Relaxed crystal structures

CrTe (P4/nmm), relaxed in r2SCAN+rVV10:
{"group": "P4/nmm", "origin": 2, "cell": {"a": 4.017, "c": 6.441}, "sites": [["Cr", "2a", 0.75, 0.25, 0], ["Te", "2c", 0.25, 0.25, 0.2813]]}

NiSe (P4/nmm), relaxed in r2SCAN+rVV10:
{"group": "P4/nmm", "origin": 2, "cell": {"a": 3.618, "c": 5.439}, "sites": [["Ni", "2a", 0.75, 0.25, 0], ["Se", "2c", 0.25, 0.25, 0.2744]]}

NiPo (P4/nmm), relaxed in r2SCAN+rVV10:
{"group": "P4/nmm", "origin": 2, "cell": {"a": 3.735, "c": 6.445}, "sites": [["Ni", "2a", 0.75, 0.25, 0], ["Po", "2c", 0.25, 0.25, 0.2808]]}

CrTe (P4/nmm), relaxed in r2SCAN+rVV10:
{"group": "P4/nmm", "origin": 2, "cell": {"a": 4.595, "c": 5.466}, "sites": [["Cr", "2a", 0.75, 0.25, 0], ["Te", "2c", 0.25, 0.25, 0.27]]}

CoS (P4/nmm), relaxed in r2SCAN+rVV10:
{"group": "P4/nmm", "origin": 2, "cell": {"a": 3.606, "c": 4.818}, "sites": [["Co", "2a", 0.75, 0.25, 0], ["S", "2c", 0.25, 0.25, 0.2457]]}
